Relaxed structures: In0.5Al0.5As0.375P0.625/In0.25Al0.3125Ga0.4375As on InP(001)

Each layer is strained to the substrate's lattice, and an alloy is one quasirandom cell.

A superlattice of the two layers (Al16As31Ga11In21P17), relaxed in r2SCAN:
96
Lattice="8.3226 0 0 0 8.3226 0 0 0 33.6771" pbc="T T T"
In 0.051 4.199 0.735
Al 4.115 4.202 0.708
In 0.011 8.275 0.738
In 4.148 8.276 0.73
As 6.129 4.185 2.088
P 2.202 4.267 2.131
P 2.082 8.228 2.243
P 6.24 8.308 2.175
Al 2.116 6.212 3.543
In 2.115 2.123 3.568
In 6.207 2.069 3.611
In 6.206 6.261 3.641
P 0.131 6.135 4.885
P 0.009 2.186 5.012
P 4.022 6.249 5
P 4.148 2.079 5.113
Al 4.162 4.196 6.277
Al 8.32 4.204 6.276
In 0.086 8.282 6.301
Al 4.082 8.296 6.285
P 6.233 4.285 7.515
As 2.088 4.166 7.638
As 6.128 8.211 7.623
P 2.211 8.313 7.739
Al 2.123 2.055 8.958
In 6.204 2.154 8.966
Al 6.162 6.171 8.98
Al 2.16 6.259 8.985
As 0.005 6.266 10.203
As 0.118 2.051 10.333
P 4.152 6.142 10.332
As 4.039 2.173 10.459
In 0.104 4.205 11.783
Al 4.073 4.243 11.778
In 4.138 8.243 11.837
In 0.036 8.273 11.878
As 6.149 4.165 13.075
P 2.197 4.297 13.248
P 6.236 0.001 13.273
P 2.102 8.203 13.394
In 2.117 2.137 14.657
In 6.215 2.113 14.68
Al 2.109 6.197 14.695
In 6.229 6.215 14.668
P 0.093 6.132 16.002
P 0.011 2.186 16.103
P 4.084 6.142 16.061
P 4.159 2.183 16.176
Al 0.005 4.192 17.386
In 0.008 8.289 17.415
Ga 4.165 4.198 17.458
In 4.163 8.288 17.467
As 6.275 4.184 18.811
As 2.054 4.255 18.767
As 2.07 8.221 18.98
As 6.26 8.312 19.01
In 2.051 2.138 20.296
Ga 6.266 2.138 20.267
Ga 2.056 6.177 20.296
Ga 6.265 6.191 20.288
As 4.163 6.134 21.607
As 4.262 2.185 21.674
As 8.318 6.224 21.704
As 8.217 2.087 21.773
Ga 4.182 4.176 23.076
Ga 8.302 4.172 23.085
In 4.177 8.304 23.085
Al 8.3 8.304 23.102
As 2.08 4.158 24.419
As 6.242 4.169 24.447
As 1.983 0.002 24.547
As 6.333 8.312 24.574
Al 2.059 2.125 25.836
Al 6.259 2.124 25.844
Al 2.057 6.196 25.828
Ga 6.256 6.192 25.838
As 4.168 6.151 27.142
As 4.16 2.177 27.156
As 8.319 2.191 27.209
As 8.308 6.133 27.193
Ga 4.177 4.176 28.608
In 4.187 8.315 28.615
Al 8.302 4.174 28.655
In 8.291 8.312 28.656
As 2.088 4.248 29.95
As 6.228 4.154 30.049
As 2.098 8.23 30.133
As 6.216 0.016 30.247
In 2.098 2.127 31.488
Ga 6.204 2.137 31.54
Ga 2.098 6.192 31.458
Ga 6.215 6.195 31.486
As 0.007 6.226 32.782
As 8.242 2.087 32.913
As 4.144 6.136 32.868
As 4.223 2.181 33.005
